Relaxed structures from a DFT study of N on C's site next to a vacancy of C in SiC (P63mc)

They can include metastable forms and reference structures, such as a clean host or a free molecule. Learned potentials proposed many of the starting structures, and made any amorphous part.

A periodic cell (C198NSi200, charge -1), relaxed in HSE06:
399
Lattice="15.3642 0 0 -7.6821 13.3058 0 0 0 20.1129" pbc="T T T"
Si 0.004 0.004 0.001
Si 9.22 0.001 0
Si 12.297 0.006 -0.001
Si 7.68 2.657 0.001
Si 10.762 2.664 -0.001
Si -3.068 5.324 0.001
Si 6.099 5.302 0.02
Si 9.203 5.317 0.005
Si 4.568 7.954 0.02
Si 7.657 7.969 0.01
Si 10.743 7.978 0.002
Si -3.08 10.641 -0.001
Si -0.007 10.647 -0.001
Si 3.067 10.645 0.001
Si 6.133 10.634 0.005
Si 9.207 10.637 0.002
Si -1.538 13.299 -0.001
C 0.021 0.032 1.888
C 9.228 0.006 1.887
C 12.306 0.016 1.884
C 4.653 2.581 1.877
C -1.494 2.686 1.878
C 1.632 2.741 1.855
C 7.693 2.654 1.887
C 10.776 2.667 1.884
C -3.035 5.324 1.888
C 6.068 5.29 1.905
C 9.207 5.315 1.891
C 0.116 5.365 1.855
C 4.542 7.932 1.905
C -1.547 7.993 1.884
C 7.647 7.964 1.896
C 10.741 7.977 1.888
C 1.489 8.062 1.877
C -3.079 10.642 1.886
C 6.133 10.639 1.891
C 9.206 10.637 1.888
C -0.01 10.665 1.884
C 3.072 10.658 1.887
C -4.606 13.293 1.884
C -1.524 13.288 1.884
Si 2.16 4.796 2.072
Si 6.166 1.747 2.511
Si 3.084 1.777 2.493
Si 9.236 1.781 2.512
Si 12.329 1.796 2.508
Si 0.082 1.859 2.493
Si 7.648 4.426 2.518
Si 10.776 4.44 2.511
Si -1.423 4.464 2.493
Si -3.07 7.099 2.508
Si 0.008 7.105 2.493
Si 6.091 7.065 2.523
Si 9.2 7.09 2.514
Si 4.584 9.733 2.518
Si 7.667 9.746 2.514
Si -4.616 9.754 2.512
Si -1.538 9.761 2.51
Si 1.523 9.788 2.511
Si -6.143 12.42 2.508
Si -3.07 12.416 2.51
Si 0.005 12.422 2.512
Si 3.087 12.43 2.512
Si 6.16 12.435 2.511
Si 4.495 4.324 2.553
Si 2.918 7.053 2.554
C 0.039 1.819 4.398
C 3.075 1.801 4.403
C 6.156 1.77 4.409
C 9.232 1.78 4.406
C 12.313 1.787 4.403
C -1.479 4.447 4.398
C 7.681 4.434 4.411
C 10.775 4.441 4.404
C -3.066 7.1 4.403
C 0.024 7.085 4.403
C 6.133 7.089 4.417
C 9.217 7.096 4.407
C -4.608 9.758 4.405
C -1.53 9.757 4.406
C 1.537 9.769 4.409
C 4.608 9.757 4.411
C 7.681 9.756 4.407
C -6.139 12.424 4.403
C -3.07 12.425 4.406
C 0.007 12.423 4.408
C 3.084 12.427 4.406
C 6.16 12.434 4.404
C 4.603 4.418 4.459
C 3.054 7.1 4.459
N 1.563 4.451 4.626
Si 0.019 0.026 5.016
Si 3.074 0.016 5.022
Si 6.151 0.001 5.028
Si 9.227 0.005 5.025
Si 12.304 0.011 5.022
Si -1.511 2.676 5.017
Si 1.56 2.71 5.037
Si 4.621 2.655 5.043
Si 7.688 2.661 5.027
Si 10.771 2.667 5.022
Si -3.041 5.326 5.016
Si 0.054 5.319 5.037
Si 6.139 5.314 5.04
Si 9.225 5.322 5.023
Si -4.607 7.983 5.023
Si -1.523 7.977 5.022
Si 1.537 7.997 5.043
Si 4.599 7.982 5.041
Si 7.674 7.979 5.026
Si -6.145 10.648 5.023
Si -3.071 10.646 5.024
Si 0.003 10.65 5.028
Si 3.075 10.65 5.027
Si 6.148 10.651 5.023
Si 3.064 5.318 5.06
C 0.008 0.009 6.907
C 3.077 0.003 6.913
C 6.15 0 6.916
C 9.224 0.004 6.913
C 12.299 0.006 6.911
C -1.524 2.668 6.909
C 1.549 2.665 6.924
C 4.617 2.655 6.93
C 7.689 2.662 6.916
C 10.764 2.665 6.911
C -3.061 5.325 6.907
C 0.009 5.332 6.923
C 3.086 5.33 6.943
C 6.153 5.325 6.928
C 9.225 5.323 6.912
C -4.606 7.985 6.911
C -1.532 7.986 6.913
C 1.534 7.993 6.93
C 4.615 7.989 6.928
C 7.684 7.985 6.915
C -6.144 10.647 6.911
C -3.071 10.646 6.912
C 0.002 10.649 6.916
C 3.077 10.65 6.916
C 6.149 10.65 6.912
Si 1.543 0.892 7.543
Si 4.614 0.885 7.548
Si 7.687 0.888 7.542
Si 10.761 0.891 7.539
Si 13.836 0.894 7.537
Si 6.152 3.549 7.547
Si 9.225 3.55 7.54
Si 0.01 3.555 7.545
Si 12.301 3.552 7.537
Si -1.529 6.213 7.543
Si 7.688 6.211 7.545
Si 10.762 6.209 7.536
Si -3.07 8.872 7.538
Si 0 8.876 7.548
Si 3.076 8.876 7.547
Si 6.15 8.875 7.545
Si 9.22 8.872 7.539
Si -4.607 11.534 7.538
Si -1.534 11.533 7.542
Si 1.54 11.535 7.542
Si 4.614 11.537 7.54
Si 7.686 11.538 7.536
Si 3.083 3.551 7.556
Si 1.544 6.217 7.556
Si 4.619 6.215 7.556
C 1.54 0.887 9.435
C 4.612 0.885 9.439
C 7.685 0.888 9.435
C 10.758 0.889 9.433
C 13.832 0.89 9.431
C 3.078 3.549 9.444
C 6.15 3.549 9.439
C 9.223 3.55 9.433
C 0.004 3.551 9.436
C 12.295 3.55 9.431
C -1.535 6.212 9.435
C 1.539 6.214 9.444
C 4.616 6.213 9.446
C 7.687 6.212 9.437
C 10.758 6.21 9.43
C -3.072 8.872 9.432
C -0.001 8.874 9.439
C 3.076 8.874 9.439
C 6.15 8.874 9.437
C 9.22 8.872 9.433
C -4.608 11.532 9.432
C -1.536 11.532 9.434
C 1.538 11.534 9.435
C 4.612 11.535 9.433
C 7.684 11.535 9.43
Si 0.002 0.001 10.053
Si 3.074 -0.001 10.056
Si 6.148 -0.001 10.055
Si 9.221 0.002 10.055
Si 12.295 0.003 10.053
Si -1.533 2.663 10.052
Si 1.539 2.662 10.056
Si 4.613 2.66 10.058
Si 7.686 2.662 10.056
Si 10.759 2.663 10.053
Si -3.071 5.324 10.053
Si 0.002 5.325 10.056
Si 3.077 5.325 10.06
Si 6.151 5.324 10.059
Si 9.222 5.324 10.055
Si -4.608 7.984 10.053
Si -1.537 7.986 10.056
Si 1.538 7.988 10.058
Si 4.613 7.987 10.059
Si 7.685 7.985 10.057
Si -6.145 10.646 10.053
Si -3.073 10.645 10.053
Si 0 10.647 10.055
Si 3.076 10.648 10.056
Si 6.148 10.648 10.055
C 9.22 0.001 11.941
C 12.292 0.001 11.94
C -1.537 2.661 11.937
C 1.536 2.66 11.94
C 4.611 2.659 11.942
C 7.685 2.662 11.941
C 10.756 2.662 11.94
C -0.002 5.323 11.94
C 3.073 5.323 11.942
C 6.148 5.323 11.944
C 9.219 5.322 11.942
C 12.289 5.323 11.939
C -1.539 7.985 11.94
C 1.536 7.986 11.942
C 4.61 7.985 11.944
C 7.681 7.983 11.944
C 10.753 7.983 11.94
C -3.074 10.644 11.94
C -0.001 10.647 11.94
C 3.074 10.647 11.941
C 6.146 10.645 11.942
C 9.217 10.644 11.94
C -4.61 13.303 11.94
C -1.535 13.304 11.94
C 7.681 13.304 11.939
Si -0.002 1.772 12.566
Si 3.073 1.772 12.567
Si 6.149 1.772 12.567
Si 9.22 1.775 12.571
Si 12.292 1.774 12.57
Si -1.539 4.435 12.566
Si 1.535 4.435 12.566
Si 4.61 4.435 12.569
Si 7.682 4.435 12.574
Si 10.754 4.436 12.571
Si -3.075 7.096 12.57
Si -0.002 7.098 12.567
Si 3.073 7.098 12.569
Si 6.145 7.096 12.574
Si 9.217 7.096 12.573
Si -4.611 9.757 12.57
Si -1.537 9.758 12.569
Si 1.536 9.761 12.567
Si 4.609 9.758 12.574
Si 7.681 9.757 12.573
Si -6.147 12.417 12.57
Si -3.073 12.418 12.569
Si 0.001 12.42 12.57
Si 3.074 12.42 12.571
Si 6.145 12.418 12.571
C -0.006 1.769 14.454
C 3.071 1.77 14.455
C 6.149 1.77 14.454
C 9.218 1.774 14.462
C 12.289 1.773 14.461
C -1.544 4.433 14.454
C 1.531 4.432 14.452
C 4.607 4.432 14.456
C 7.678 4.434 14.465
C 10.75 4.435 14.463
C -3.078 7.096 14.461
C -0.005 7.097 14.455
C 3.069 7.096 14.456
C 6.141 7.094 14.466
C 9.213 7.095 14.465
C -4.613 9.756 14.462
C -1.539 9.758 14.459
C 1.534 9.763 14.454
C 4.606 9.755 14.465
C 7.678 9.754 14.465
C -6.149 12.415 14.461
C -3.074 12.417 14.459
C 0 12.419 14.459
C 3.072 12.419 14.462
C 6.142 12.415 14.463
Si 9.218 0 15.084
Si 12.29 -0.001 15.085
Si 1.53 2.656 15.071
Si 4.612 2.655 15.071
Si 7.681 2.659 15.085
Si 10.753 2.661 15.085
Si 13.825 2.66 15.082
Si -0.008 5.32 15.071
Si 3.068 5.32 15.073
Si 6.138 5.319 15.089
Si 9.213 5.321 15.09
Si 12.286 5.321 15.083
Si -1.54 7.983 15.081
Si 1.532 7.99 15.071
Si 4.603 7.979 15.089
Si 7.675 7.98 15.091
Si 10.75 7.981 15.087
Si -3.076 10.643 15.084
Si -0.002 10.646 15.081
Si 3.07 10.645 15.085
Si 6.141 10.641 15.09
Si 9.214 10.642 15.087
Si -4.612 13.303 15.081
Si -1.537 13.304 15.081
Si 7.678 13.303 15.083
C 4.616 2.649 16.944
C 1.527 2.651 16.945
C -0.014 5.32 16.945
C 3.059 5.314 16.948
C 1.529 7.996 16.944
C 9.217 -0.001 16.969
C 12.29 -0.001 16.97
C 7.68 2.658 16.969
C 10.753 2.661 16.97
C 13.826 2.661 16.965
C 6.131 5.317 16.976
C 9.208 5.32 16.976
C 12.283 5.321 16.966
C -1.544 7.984 16.963
C 4.597 7.973 16.976
C 7.67 7.977 16.978
C 10.746 7.98 16.973
C -3.079 10.642 16.968
C -0.004 10.646 16.965
C 3.069 10.645 16.969
C 6.138 10.637 16.976
C 9.211 10.639 16.973
C -4.613 13.3 16.963
C -1.537 13.302 16.965
C 7.677 13.3 16.967
Si 1.533 0.883 17.594
Si 4.606 0.881 17.593
Si 7.679 0.884 17.599
Si 10.754 0.887 17.6
Si 13.828 0.888 17.599
Si 3.073 3.526 17.558
Si 6.139 3.541 17.599
Si 9.215 3.545 17.602
Si 12.292 3.548 17.599
Si 0.003 3.55 17.591
Si -1.542 6.209 17.594
Si 1.517 6.221 17.558
Si 4.583 6.194 17.61
Si 7.665 6.201 17.612
Si 10.747 6.205 17.604
Si -3.08 8.867 17.6
Si -0.007 8.872 17.593
Si 3.063 8.869 17.599
Si 6.13 8.86 17.612
Si 9.207 8.864 17.606
Si -4.616 11.527 17.6
Si -1.541 11.529 17.597
Si 1.532 11.531 17.599
Si 4.605 11.531 17.602
Si 7.674 11.527 17.604
C 3.083 3.498 19.407
C 1.497 6.244 19.407
C 1.533 0.877 19.479
C 4.609 0.871 19.481
C 7.681 0.883 19.49
C 10.757 0.888 19.491
C 13.832 0.892 19.489
C 6.141 3.535 19.489
C 9.218 3.543 19.493
C 12.298 3.549 19.489
C 0.015 3.557 19.477
C -1.547 6.212 19.479
C 4.556 6.179 19.515
C 7.652 6.194 19.505
C 10.744 6.203 19.496
C -3.085 8.867 19.49
C -0.014 8.879 19.481
C 3.059 8.873 19.489
C 6.117 8.852 19.505
C 9.199 8.86 19.498
C -4.619 11.523 19.49
C -1.544 11.528 19.487
C 1.532 11.534 19.49
C 4.604 11.534 19.493
C 7.67 11.526 19.497
Si 4.605 2.644 20.104
Si -1.515 2.674 20.107
Si 1.559 2.663 20.104
Si 0.013 5.342 20.104
Si 2.967 5.261 20.06
Si -1.544 7.982 20.11
Si 1.52 7.989 20.104
Si -4.614 13.301 20.11

A periodic cell (C198NSi200, charge +1), relaxed in DD-r2SCAN (15.1% exact exchange):
399
Lattice="15.3472 0 0 -7.6736 13.2911 0 0 0 20.0951" pbc="T T T"
Si 3.071 0.001 0
Si 6.14 0.001 0
Si 9.209 0.001 -0.002
Si 1.535 2.659 -0.001
Si 4.605 2.66 0.002
Si 0 5.317 0
Si 3.072 5.319 0.004
Si 6.142 5.318 0.003
Si -1.534 7.976 0
Si 1.537 7.977 0.005
Si 4.608 7.978 0.007
Si 7.677 7.976 -0.001
Si -3.068 10.635 0
Si 0.002 10.634 0.003
Si 3.072 10.636 0.004
Si 6.141 10.636 -0.001
C 3.067 0 1.885
C 6.136 -0.001 1.886
C 12.275 -0.001 1.881
C 15.344 -0.001 1.881
C 1.532 2.658 1.885
C 4.601 2.658 1.888
C 7.671 2.657 1.883
C 10.74 2.656 1.878
C 13.809 2.656 1.88
C -0.003 5.314 1.886
C 3.066 5.316 1.89
C 6.136 5.315 1.888
C 9.206 5.315 1.879
C 12.274 5.314 1.88
C -1.536 7.972 1.886
C 1.532 7.972 1.891
C 4.602 7.973 1.891
C 7.671 7.973 1.884
C 10.741 7.972 1.88
C -3.072 10.632 1.884
C -0.001 10.631 1.888
C 3.067 10.631 1.889
C 6.137 10.632 1.884
C 9.206 10.632 1.882
C 1.532 13.289 1.883
Si -0.004 1.77 2.507
Si 3.066 1.771 2.512
Si 6.135 1.771 2.513
Si 9.204 1.77 2.508
Si 12.273 1.77 2.506
Si -1.54 4.428 2.506
Si 1.531 4.429 2.512
Si 4.599 4.43 2.517
Si 7.67 4.429 2.51
Si 10.738 4.428 2.504
Si -3.073 7.087 2.507
Si -0.003 7.085 2.515
Si 3.066 7.087 2.518
Si 6.137 7.087 2.514
Si 9.206 7.087 2.509
Si -4.607 9.745 2.509
Si -1.538 9.746 2.512
Si 1.532 9.742 2.518
Si 4.602 9.745 2.515
Si 7.671 9.745 2.51
Si -6.142 12.403 2.508
Si -3.072 12.403 2.512
Si -0.003 12.403 2.513
Si 3.066 12.402 2.511
Si 6.136 12.403 2.508
C -0.007 1.767 4.401
C 3.061 1.769 4.407
C 6.13 1.769 4.405
C 9.199 1.767 4.4
C 12.269 1.766 4.4
C -1.545 4.423 4.401
C 1.525 4.426 4.408
C 4.591 4.429 4.412
C 7.663 4.427 4.401
C 10.731 4.424 4.395
C -3.077 7.084 4.398
C -0.008 7.078 4.411
C 3.061 7.084 4.412
C 6.132 7.086 4.406
C 9.202 7.085 4.4
C -4.61 9.744 4.4
C -1.541 9.743 4.402
C 1.527 9.735 4.414
C 4.598 9.742 4.406
C 7.669 9.743 4.402
C -6.144 12.401 4.4
C -3.076 12.401 4.405
C -0.007 12.399 4.405
C 3.061 12.397 4.403
C 6.133 12.4 4.4
Si 1.526 2.653 5.017
Si 4.596 2.656 5.025
Si 7.664 2.655 5.021
Si 10.731 2.653 5.015
Si 13.802 2.65 5.009
Si -0.011 5.306 5.02
Si 3.056 5.316 5.034
Si 6.129 5.314 5.025
Si 9.196 5.312 5.016
Si 12.262 5.311 5.009
Si -1.544 7.972 5.018
Si 1.526 7.961 5.038
Si 4.598 7.97 5.027
Si 7.668 7.971 5.022
Si 10.736 7.972 5.018
Si -3.076 10.628 5.023
Si -0.007 10.626 5.026
Si 3.062 10.624 5.026
Si 6.133 10.627 5.021
Si 9.203 10.628 5.02
Si -4.611 13.286 5.022
Si -1.542 13.287 5.024
Si 1.526 13.285 5.021
Si 4.595 13.282 5.016
Si 7.668 13.283 5.016
C 10.729 2.649 6.901
C 13.798 2.644 6.909
C 1.52 2.654 6.918
C 4.59 2.655 6.912
C 7.661 2.653 6.907
C -0.026 5.29 6.924
C 3.042 5.314 6.932
C 6.121 5.313 6.911
C 9.19 5.311 6.9
C 12.255 5.308 6.892
C 1.518 7.947 6.935
C -1.544 7.968 6.902
C 4.593 7.967 6.914
C 7.665 7.971 6.907
C 10.735 7.972 6.904
C -3.077 10.627 6.911
C -0.009 10.622 6.912
C 3.058 10.617 6.913
C 6.132 10.626 6.907
C 9.203 10.629 6.907
C -4.614 13.288 6.911
C -1.545 13.286 6.91
C 1.524 13.282 6.907
C 4.591 13.278 6.901
C 7.667 13.283 6.903
Si 1.524 0.876 7.532
Si 4.596 0.882 7.537
Si 7.664 0.881 7.535
Si 10.731 0.876 7.529
Si 13.799 0.861 7.517
Si -0.021 3.519 7.489
Si 3.06 3.543 7.538
Si 6.127 3.542 7.536
Si 9.194 3.54 7.529
Si 12.256 3.539 7.516
Si -1.566 6.198 7.512
Si 4.587 6.199 7.545
Si 7.658 6.199 7.534
Si 10.719 6.2 7.521
Si 3.056 8.844 7.547
Si -3.076 8.853 7.537
Si -0.011 8.851 7.543
Si 6.131 8.854 7.536
Si 9.201 8.857 7.534
Si -4.611 11.513 7.537
Si -1.542 11.513 7.538
Si 1.525 11.509 7.537
Si 4.594 11.504 7.533
Si 7.667 11.509 7.533
Si 1.492 6.174 7.581
C 1.513 0.904 9.431
C 4.595 0.887 9.428
C 7.666 0.882 9.425
C 10.735 0.877 9.42
C 13.806 0.867 9.404
N -0.039 3.472 9.36
C 3.034 3.546 9.43
C 6.122 3.544 9.427
C 9.199 3.541 9.42
C 12.28 3.538 9.408
C -1.592 6.187 9.382
C 4.571 6.196 9.437
C 7.652 6.2 9.425
C 10.707 6.202 9.407
C -3.067 8.848 9.434
C -0.008 8.844 9.435
C 3.047 8.829 9.438
C 6.132 8.856 9.427
C 9.204 8.86 9.425
C -4.609 11.522 9.43
C -1.538 11.513 9.429
C 1.528 11.508 9.428
C 4.595 11.503 9.424
C 7.671 11.516 9.424
C 1.425 6.117 9.526
Si 3.064 0.005 10.05
Si 10.73 2.647 10.039
Si 13.772 2.607 10.017
Si 1.526 2.663 10.047
Si 7.662 2.654 10.046
Si 9.186 5.314 10.042
Si 12.226 5.322 10.016
Si -1.529 7.948 10.05
Si 7.67 7.973 10.047
Si 10.737 7.971 10.044
Si -3.069 10.626 10.049
Si 6.136 10.627 10.048
Si 9.207 10.63 10.048
Si -1.541 13.287 10.048
Si 1.525 13.283 10.046
Si 4.588 13.274 10.042
Si 7.666 13.279 10.048
Si 4.591 2.657 10.05
Si -0.207 5.197 10.117
Si 3.038 5.311 10.078
Si 6.12 5.316 10.051
Si 1.505 7.944 10.077
Si 4.598 7.971 10.055
Si -0.005 10.623 10.051
Si 3.058 10.616 10.051
C 0.006 0.013 11.927
C 3.057 0.028 11.93
C 6.136 0.002 11.93
C 13.808 2.622 11.879
C 4.595 2.674 11.932
C 7.667 2.659 11.929
C 10.737 2.654 11.919
C 1.465 2.782 11.917
C 6.144 5.323 11.934
C 9.207 5.316 11.925
C 12.253 5.321 11.89
C -1.465 7.884 11.938
C -4.586 7.971 11.927
C 4.632 7.991 11.937
C 7.689 7.979 11.931
C -6.129 10.638 11.931
C -3.055 10.617 11.932
C 0.008 10.625 11.935
C 3.079 10.637 11.934
C 6.15 10.642 11.93
C 1.531 13.288 11.929
C 4.603 13.287 11.923
C 3.099 5.349 11.951
C 1.578 7.993 11.952
Si -1.514 4.432 12.329
Si 12.265 1.765 12.547
Si -0.005 1.787 12.554
Si 3.051 1.821 12.56
Si 6.133 1.774 12.562
Si 9.202 1.769 12.557
Si 4.618 4.441 12.576
Si 7.676 4.431 12.561
Si 10.738 4.423 12.551
Si -3.049 7.077 12.554
Si 3.114 7.119 12.577
Si 6.158 7.096 12.566
Si 9.221 7.089 12.559
Si -4.596 9.743 12.56
Si -1.505 9.714 12.566
Si 1.549 9.76 12.574
Si 4.619 9.759 12.565
Si 7.684 9.751 12.561
Si -6.137 12.41 12.56
Si -3.067 12.409 12.562
Si -0.003 12.402 12.562
Si 3.069 12.406 12.56
Si 6.144 12.412 12.559
Si 1.545 4.602 12.654
Si 0.144 7.038 12.661
C -1.474 4.463 14.324
C 0.014 1.782 14.435
C 3.068 1.787 14.443
C 6.14 1.777 14.449
C 9.214 1.777 14.445
C 12.291 1.786 14.431
C 7.685 4.434 14.449
C 10.76 4.434 14.435
C -3.053 7.097 14.439
C 9.22 7.092 14.447
C -4.597 9.749 14.447
C 7.682 9.752 14.45
C -6.134 12.411 14.447
C -3.067 12.41 14.448
C 3.078 12.415 14.448
C 6.147 12.414 14.446
C 1.568 4.446 14.505
C 4.619 4.439 14.46
C 0.029 7.117 14.514
C 3.088 7.102 14.465
C 6.152 7.095 14.454
C -1.524 9.747 14.451
C 1.549 9.76 14.46
C 4.615 9.757 14.454
C 0.003 12.409 14.45
Si -1.514 2.685 15.024
Si -3.036 5.321 15.022
Si 0.007 0.008 15.067
Si 3.072 0.007 15.067
Si 6.142 0.004 15.073
Si 9.213 0.005 15.071
Si 12.287 0.011 15.066
Si 1.544 2.667 15.082
Si 4.61 2.667 15.075
Si 7.679 2.662 15.071
Si 10.751 2.664 15.062
Si 0.02 5.331 15.08
Si 3.1 5.334 15.101
Si 6.155 5.324 15.078
Si 9.223 5.32 15.067
Si -4.593 7.977 15.067
Si -1.526 7.985 15.085
Si 1.563 7.997 15.104
Si 4.623 7.986 15.082
Si 7.686 7.98 15.073
Si -6.131 10.637 15.071
Si -3.063 10.636 15.069
Si 0.008 10.638 15.077
Si 3.082 10.645 15.078
Si 6.149 10.641 15.073
C 0.006 0.008 16.949
C 12.284 0.009 16.948
C -1.526 2.676 16.922
C 10.749 2.662 16.945
C -3.049 5.315 16.922
C 9.218 5.318 16.949
C 3.074 0.007 16.951
C 6.142 0.004 16.955
C 9.212 0.004 16.953
C 1.539 2.662 16.96
C 4.608 2.663 16.956
C 7.678 2.661 16.953
C 0.004 5.32 16.959
C 3.083 5.326 16.974
C 6.148 5.322 16.959
C -4.595 7.978 16.95
C -1.53 7.98 16.963
C 1.55 7.985 16.976
C 4.616 7.982 16.963
C 7.683 7.979 16.955
C -6.132 10.638 16.953
C -3.063 10.637 16.953
C 0.005 10.637 16.959
C 3.078 10.64 16.96
C 6.147 10.64 16.955
Si 1.54 0.89 17.585
Si 4.608 0.89 17.585
Si 7.677 0.889 17.584
Si 10.747 0.891 17.579
Si 13.818 0.899 17.568
Si 0.004 3.55 17.582
Si 3.075 3.549 17.59
Si 6.144 3.548 17.585
Si 9.214 3.547 17.579
Si 12.286 3.55 17.566
Si -1.53 6.206 17.582
Si 1.542 6.208 17.592
Si 4.617 6.211 17.596
Si 7.684 6.206 17.584
Si 10.757 6.202 17.567
Si -3.065 8.865 17.586
Si 0.006 8.866 17.592
Si 3.083 8.869 17.597
Si 6.149 8.867 17.588
Si 9.217 8.864 17.582
Si -4.598 11.524 17.581
Si -1.53 11.523 17.586
Si 1.54 11.523 17.587
Si 4.612 11.527 17.584
Si 7.68 11.525 17.582
C 1.537 0.888 19.474
C 4.606 0.888 19.475
C 7.675 0.887 19.473
C 10.744 0.888 19.469
C 13.814 0.892 19.462
C 0.001 3.545 19.472
C 3.071 3.546 19.479
C 6.14 3.546 19.475
C 9.21 3.545 19.469
C 12.281 3.546 19.461
C -1.534 6.204 19.472
C 1.536 6.204 19.48
C 4.609 6.206 19.483
C 7.677 6.204 19.473
C 10.749 6.202 19.462
C -3.067 8.863 19.475
C 0.002 8.863 19.48
C 3.075 8.864 19.484
C 6.143 8.864 19.477
C 9.212 8.862 19.472
C -4.602 11.522 19.472
C -1.533 11.52 19.475
C 1.537 11.52 19.476
C 4.607 11.522 19.474
C 7.676 11.522 19.472
Si 0 0.003 20.09
Si 12.279 0.004 20.089
Si -1.535 2.66 20.089
Si 7.675 2.659 20.093
Si 10.745 2.659 20.087
Si -3.068 5.316 20.089
Si 9.212 5.317 20.088
Si -4.602 7.974 20.09
Si -6.137 10.635 20.092
